Relaxed structures: Fm-3m ZrO2(111) on Pnma Sr2Si(100)

9 cells of ZrO2(111) on 2 of Sr2Si(100), with [1-10] along [010]; the film is strained by +2.4% and −5.0% in the plane and +1.8% along its normal. The learned potential PET-MAD placed the film on the substrate, for up to three pairs of terminations. DFT then relaxed up to 6 Å on each side of the interface, with the rest of the substrate held and the rest of the film rigid, and the same atoms of each slab alone.

The interface (126 O, 24 Si, 48 Sr and 63 Zr atoms), relaxed in r2SCAN+rVV10:
261
Lattice="-10.2409 0 0 -5.1204 -9.5599 0 0 0 60.48" pbc="T T F"
Sr -8.96 -1.88 7.554
Sr -3.839 -1.88 7.554
Sr -8.963 -5.807 8.047
Sr -3.842 -5.807 8.047
Si -11.517 -3.725 8.817
Si -6.396 -3.725 8.817
Si -14.08 -8.613 9.24
Si -8.959 -8.613 9.24
Sr -6.398 -0.6 9.897
Sr -1.278 -0.6 9.897
Sr -11.515 -6.458 10.878
Sr -6.395 -6.458 10.878
Sr -8.954 -3.118 11.222
Sr -3.834 -3.118 11.222
Sr -14.082 -8.832 12.392
Sr -8.962 -8.832 12.392
Si -6.4 -0.981 13.1
Si -1.28 -0.981 13.1
Si -8.961 -5.761 13.157
Si -3.84 -5.761 13.157
Sr -11.521 -4.036 13.922
Sr -6.4 -4.036 13.922
Sr -11.521 -7.883 14.996
Sr -6.4 -7.883 14.996
Sr -8.961 -1.676 15.306
Sr -3.84 -1.676 15.306
Sr -8.961 -5.524 16.381
Sr -3.84 -5.524 16.381
Si -11.521 -3.799 17.146
Si -6.4 -3.799 17.146
Si -14.081 -8.579 17.202
Si -8.961 -8.579 17.202
Sr -6.401 -0.744 17.967
Sr -1.28 -0.744 17.967
Sr -11.521 -6.456 19.042
Sr -6.4 -6.456 19.042
Sr -8.961 -3.103 19.351
Sr -3.84 -3.103 19.351
Sr -14.081 -8.816 20.426
Sr -8.961 -8.816 20.426
Si -8.961 -5.761 21.248
Si -3.84 -5.761 21.248
Si -6.4 -0.981 21.191
Si -1.28 -0.981 21.191
Sr -11.521 -4.036 22.012
Sr -6.4 -4.036 22.012
Sr -11.521 -7.883 23.087
Sr -6.4 -7.883 23.087
Sr -8.961 -1.676 23.397
Sr -3.84 -1.676 23.397
Sr -8.961 -5.524 24.472
Sr -3.84 -5.524 24.472
Si -11.521 -3.799 25.236
Si -6.4 -3.799 25.236
Si -14.081 -8.579 25.293
Si -8.961 -8.579 25.293
Sr -6.39 -0.748 26.055
Sr -1.29 -0.749 26.056
Sr -11.507 -6.387 27.23
Sr -6.415 -6.387 27.232
Sr -8.957 -3.123 27.57
Sr -3.841 -3.135 27.593
Sr -14.082 -8.919 28.479
Sr -8.961 -8.887 28.57
Si -6.417 -0.915 29.203
Si -1.265 -0.914 29.201
Si -3.842 -5.861 29.371
Si -8.96 -5.807 29.428
Sr -11.464 -3.76 30.487
Sr -6.444 -3.759 30.499
Sr -11.66 -7.655 31.009
Sr -6.27 -7.656 31.011
O -10.736 -3.623 32.801
O -7.216 -3.621 32.802
O -3.86 -3.565 32.84
O -14.099 -8.824 33.175
O -10.717 -8.772 33.177
O -7.237 -8.772 33.177
O -12.356 -6.223 33.281
O -5.598 -6.224 33.28
O -8.978 -6.111 33.448
Zr -8.976 -3.888 33.86
Zr -5.526 -3.812 33.976
Zr -2.189 -3.814 33.97
O -8.977 -1.737 33.964
O -5.559 -1.681 34
O -2.155 -1.683 33.998
Zr -7.286 -0.434 34.02
Zr -3.857 -0.413 34.001
Zr -0.428 -0.435 34.019
Zr -3.856 -6.972 34.186
Zr -10.675 -6.944 34.3
Zr -7.279 -6.945 34.298
O -3.857 -4.92 34.935
O -10.735 -4.882 34.956
O -7.22 -4.883 34.956
O -12.4 -8.18 35.094
O -8.977 -8.19 35.088
O -5.554 -8.181 35.094
O -10.682 -1.012 36.028
O -7.273 -1.012 36.028
O -3.857 -0.993 36.026
O -8.977 -3.532 36.181
O -5.538 -3.502 36.203
O -2.176 -3.502 36.202
O -10.677 -6.83 36.413
O -7.277 -6.83 36.412
O -3.857 -6.829 36.379
Zr -10.68 -4.625 37.03
Zr -7.275 -4.625 37.031
Zr -3.857 -4.641 37.042
Zr -12.406 -7.77 37.186
Zr -8.977 -7.78 37.206
Zr -5.548 -7.77 37.186
Zr -8.978 -1.586 37.17
Zr -5.558 -1.571 37.179
Zr -2.156 -1.571 37.179
O -14.098 -9.048 37.713
O -10.686 -9.039 37.718
O -7.269 -9.04 37.718
O -12.393 -5.722 37.814
O -8.977 -5.72 37.82
O -5.562 -5.722 37.814
O -10.686 -2.678 37.935
O -7.269 -2.678 37.935
O -3.857 -2.671 37.946
O -12.392 -7.843 39.348
O -8.978 -7.843 39.348
O -5.564 -7.843 39.348
O -10.685 -4.657 39.348
O -7.271 -4.657 39.348
O -3.858 -4.657 39.348
O -8.978 -1.47 39.348
O -5.564 -1.47 39.348
O -2.151 -1.47 39.348
Zr -14.098 -8.926 40.108
Zr -10.684 -8.926 40.108
Zr -7.271 -8.926 40.108
Zr -12.391 -5.739 40.108
Zr -8.977 -5.739 40.108
Zr -5.564 -5.739 40.108
Zr -10.684 -2.553 40.108
Zr -7.271 -2.553 40.108
Zr -3.857 -2.553 40.108
O -10.684 -6.821 40.867
O -7.271 -6.821 40.867
O -3.857 -6.821 40.867
O -8.977 -3.634 40.867
O -5.564 -3.634 40.867
O -2.15 -3.634 40.867
O -7.271 -0.447 40.867
O -3.857 -0.447 40.867
O -0.443 -0.447 40.867
O -14.099 -8.906 42.333
O -10.685 -8.906 42.333
O -7.271 -8.906 42.333
O -12.392 -5.719 42.333
O -8.978 -5.719 42.333
O -5.564 -5.719 42.333
O -10.685 -2.532 42.333
O -7.271 -2.532 42.333
O -3.858 -2.532 42.333
Zr -10.684 -6.802 43.093
Zr -7.271 -6.802 43.093
Zr -3.857 -6.802 43.093
Zr -8.977 -3.615 43.093
Zr -5.564 -3.615 43.093
Zr -2.15 -3.615 43.093
Zr -7.271 -0.428 43.093
Zr -3.857 -0.428 43.093
Zr -0.444 -0.428 43.093
O -12.391 -7.883 43.852
O -8.977 -7.883 43.852
O -5.564 -7.883 43.852
O -10.684 -4.696 43.852
O -7.271 -4.696 43.852
O -3.857 -4.696 43.852
O -8.977 -1.51 43.852
O -5.564 -1.51 43.852
O -2.15 -1.51 43.852
O -10.685 -6.781 45.317
O -7.271 -6.781 45.317
O -3.858 -6.781 45.317
O -8.978 -3.595 45.317
O -5.564 -3.595 45.317
O -2.151 -3.595 45.317
O -7.271 -0.408 45.317
O -3.858 -0.408 45.317
O -0.444 -0.408 45.317
Zr -12.391 -7.864 46.077
Zr -8.977 -7.864 46.077
Zr -5.564 -7.864 46.077
Zr -10.684 -4.677 46.077
Zr -7.271 -4.677 46.077
Zr -3.857 -4.677 46.077
Zr -8.977 -1.491 46.077
Zr -5.564 -1.491 46.077
Zr -2.15 -1.491 46.077
O -14.098 -8.945 46.836
O -10.684 -8.945 46.836
O -7.271 -8.945 46.836
O -12.391 -5.758 46.836
O -8.977 -5.758 46.836
O -5.564 -5.758 46.836
O -10.684 -2.572 46.836
O -7.271 -2.572 46.836
O -3.857 -2.572 46.836
O -12.391 -7.786 48.296
O -8.978 -7.786 48.296
O -5.564 -7.786 48.296
O -10.685 -4.6 48.296
O -7.271 -4.6 48.296
O -3.857 -4.6 48.296
O -8.978 -1.413 48.296
O -5.564 -1.413 48.296
O -2.151 -1.413 48.296
Zr -14.096 -8.843 49.054
Zr -10.682 -8.843 49.054
Zr -7.269 -8.843 49.054
Zr -12.389 -5.656 49.054
Zr -8.975 -5.656 49.054
Zr -5.562 -5.656 49.054
Zr -10.682 -2.47 49.054
Zr -7.269 -2.47 49.054
Zr -3.855 -2.47 49.054
O -10.684 -6.734 49.817
O -7.27 -6.734 49.817
O -3.857 -6.734 49.817
O -8.977 -3.547 49.817
O -5.564 -3.547 49.817
O -2.15 -3.547 49.817
O -7.27 -0.36 49.817
O -3.857 -0.36 49.817
O -0.443 -0.36 49.817
O -14.095 -8.743 51.24
O -10.682 -8.743 51.24
O -7.268 -8.743 51.24
O -12.389 -5.557 51.24
O -8.975 -5.557 51.24
O -5.561 -5.557 51.24
O -10.682 -2.37 51.24
O -7.268 -2.37 51.24
O -3.854 -2.37 51.24
Zr -10.683 -6.762 51.997
Zr -7.269 -6.762 51.997
Zr -3.856 -6.762 51.997
Zr -8.976 -3.576 51.997
Zr -5.562 -3.576 51.997
Zr -2.149 -3.576 51.997
Zr -7.269 -0.389 51.997
Zr -3.856 -0.389 51.997
Zr -0.442 -0.389 51.997
O -12.388 -7.609 52.858
O -8.974 -7.609 52.858
O -5.561 -7.609 52.858
O -10.681 -4.423 52.858
O -7.268 -4.423 52.858
O -3.854 -4.423 52.858
O -8.974 -1.236 52.858
O -5.561 -1.236 52.858
O -2.147 -1.236 52.858

The strained slab of Fm-3m ZrO2(111) alone (126 O and 63 Zr atoms), relaxed in r2SCAN+rVV10:
189
Lattice="-10.2409 0 0 -5.1204 -9.5599 0 0 0 33.6" pbc="T T F"
O -7.269 -9.419 6.992
O -12.39 -6.234 6.992
O -7.269 -3.045 6.993
O -14.104 -9.097 7.133
O -10.675 -9.099 7.132
O -8.984 -5.909 7.133
O -5.554 -5.912 7.132
O -10.675 -2.725 7.133
O -3.863 -2.724 7.132
Zr -10.687 -6.907 7.909
Zr -3.852 -6.909 7.908
Zr -8.973 -3.721 7.908
Zr -5.566 -3.721 7.909
Zr -3.852 -0.534 7.908
Zr -0.446 -0.534 7.909
Zr -7.269 -6.773 8.022
Zr -2.149 -3.586 8.023
Zr -7.269 -0.4 8.022
O -8.876 -8.054 8.659
O -5.664 -8.054 8.661
O -10.785 -4.868 8.66
O -3.755 -4.867 8.66
O -8.876 -1.681 8.66
O -5.663 -1.681 8.661
O -12.389 -8.048 8.775
O -7.269 -4.861 8.775
O -2.149 -1.675 8.775
O -10.642 -6.881 10.095
O -3.897 -6.881 10.095
O -9.018 -3.695 10.095
O -5.522 -3.694 10.096
O -3.897 -0.507 10.095
O -0.401 -0.507 10.096
O -7.27 -6.858 10.18
O -2.149 -3.671 10.181
O -7.27 -0.485 10.181
Zr -8.978 -7.966 10.866
Zr -5.561 -7.965 10.866
Zr -12.39 -7.943 10.929
Zr -10.682 -4.779 10.866
Zr -7.27 -4.757 10.929
Zr -3.857 -4.779 10.865
Zr -8.978 -1.593 10.866
Zr -5.561 -1.593 10.866
Zr -2.149 -1.57 10.929
O -7.27 -9.037 11.631
O -12.39 -5.851 11.631
O -7.27 -2.664 11.631
O -14.102 -8.997 11.659
O -10.678 -8.997 11.659
O -8.982 -5.81 11.659
O -5.557 -5.811 11.658
O -10.678 -2.624 11.659
O -3.862 -2.624 11.659
O -12.39 -7.844 13.117
O -8.977 -7.844 13.117
O -5.563 -7.844 13.117
O -10.684 -4.657 13.117
O -7.27 -4.657 13.117
O -3.856 -4.657 13.117
O -8.977 -1.47 13.117
O -5.563 -1.47 13.117
O -2.15 -1.47 13.117
Zr -14.097 -8.926 13.877
Zr -10.683 -8.926 13.877
Zr -7.269 -8.926 13.877
Zr -12.39 -5.74 13.877
Zr -8.976 -5.74 13.877
Zr -5.563 -5.74 13.877
Zr -10.683 -2.553 13.877
Zr -7.269 -2.553 13.877
Zr -3.856 -2.553 13.877
O -10.683 -6.821 14.636
O -7.269 -6.821 14.636
O -3.856 -6.821 14.636
O -8.976 -3.634 14.636
O -5.563 -3.634 14.636
O -2.149 -3.634 14.636
O -7.269 -0.447 14.636
O -3.856 -0.447 14.636
O -0.442 -0.447 14.636
O -14.097 -8.906 16.101
O -10.684 -8.906 16.101
O -7.27 -8.906 16.101
O -12.39 -5.719 16.101
O -8.977 -5.719 16.101
O -5.563 -5.719 16.101
O -10.684 -2.533 16.101
O -7.27 -2.533 16.101
O -3.857 -2.533 16.101
Zr -10.683 -6.802 16.861
Zr -7.269 -6.802 16.861
Zr -3.856 -6.802 16.861
Zr -8.976 -3.615 16.861
Zr -5.563 -3.615 16.861
Zr -2.149 -3.615 16.861
Zr -7.269 -0.429 16.861
Zr -3.856 -0.429 16.861
Zr -0.442 -0.429 16.861
O -12.39 -7.883 17.62
O -8.976 -7.883 17.62
O -5.563 -7.883 17.62
O -10.683 -4.696 17.62
O -7.269 -4.696 17.62
O -3.856 -4.696 17.62
O -8.976 -1.51 17.62
O -5.563 -1.51 17.62
O -2.149 -1.51 17.62
O -10.684 -6.781 19.086
O -7.27 -6.781 19.086
O -3.856 -6.781 19.086
O -8.977 -3.595 19.086
O -5.563 -3.595 19.086
O -2.15 -3.595 19.086
O -7.27 -0.408 19.086
O -3.856 -0.408 19.086
O -0.443 -0.408 19.086
Zr -12.39 -7.864 19.846
Zr -8.976 -7.864 19.846
Zr -5.563 -7.864 19.846
Zr -10.683 -4.677 19.846
Zr -7.269 -4.677 19.846
Zr -3.856 -4.677 19.846
Zr -8.976 -1.491 19.846
Zr -5.563 -1.491 19.846
Zr -2.149 -1.491 19.846
O -14.097 -8.945 20.605
O -10.683 -8.945 20.605
O -7.269 -8.945 20.605
O -12.39 -5.758 20.605
O -8.976 -5.758 20.605
O -5.563 -5.758 20.605
O -10.683 -2.572 20.605
O -7.269 -2.572 20.605
O -3.856 -2.572 20.605
O -12.39 -7.786 22.065
O -8.977 -7.786 22.065
O -5.563 -7.786 22.065
O -10.683 -4.6 22.065
O -7.27 -4.6 22.065
O -3.856 -4.6 22.065
O -8.977 -1.413 22.065
O -5.563 -1.413 22.065
O -2.149 -1.413 22.065
Zr -14.095 -8.843 22.823
Zr -10.681 -8.843 22.823
Zr -7.267 -8.843 22.823
Zr -12.388 -5.656 22.823
Zr -8.974 -5.656 22.823
Zr -5.561 -5.656 22.823
Zr -10.681 -2.47 22.823
Zr -7.267 -2.47 22.823
Zr -3.854 -2.47 22.823
O -10.683 -6.734 23.586
O -7.269 -6.734 23.586
O -3.856 -6.734 23.586
O -8.976 -3.547 23.586
O -5.562 -3.547 23.586
O -2.149 -3.547 23.586
O -7.269 -0.361 23.586
O -3.856 -0.361 23.586
O -0.442 -0.361 23.586
O -14.094 -8.743 25.009
O -10.681 -8.743 25.009
O -7.267 -8.743 25.009
O -12.387 -5.557 25.009
O -8.974 -5.557 25.009
O -5.56 -5.557 25.009
O -10.681 -2.37 25.009
O -7.267 -2.37 25.009
O -3.853 -2.37 25.009
Zr -10.682 -6.763 25.765
Zr -7.268 -6.763 25.765
Zr -3.854 -6.763 25.765
Zr -8.975 -3.576 25.765
Zr -5.561 -3.576 25.765
Zr -2.148 -3.576 25.765
Zr -7.268 -0.389 25.765
Zr -3.854 -0.389 25.765
Zr -0.441 -0.389 25.765
O -12.387 -7.609 26.627
O -8.973 -7.609 26.627
O -5.56 -7.609 26.627
O -10.68 -4.423 26.627
O -7.266 -4.423 26.627
O -3.853 -4.423 26.627
O -8.973 -1.236 26.627
O -5.56 -1.236 26.627
O -2.146 -1.236 26.627
